Relaxed structures from a DFT study of TiC (Fm-3m)

They can include metastable forms and reference structures, such as a clean host or a free molecule. Learned potentials proposed many of the starting structures, and made any amorphous part.

A crystal (1 C and 1 Ti atoms), relaxed in rev-vdW-DF2:
2
Lattice="0 2.1594 2.1594 2.1594 0 2.1594 2.1594 2.1594 0" pbc="T T T"
Ti 0 0 0
C 2.159 2.159 2.159
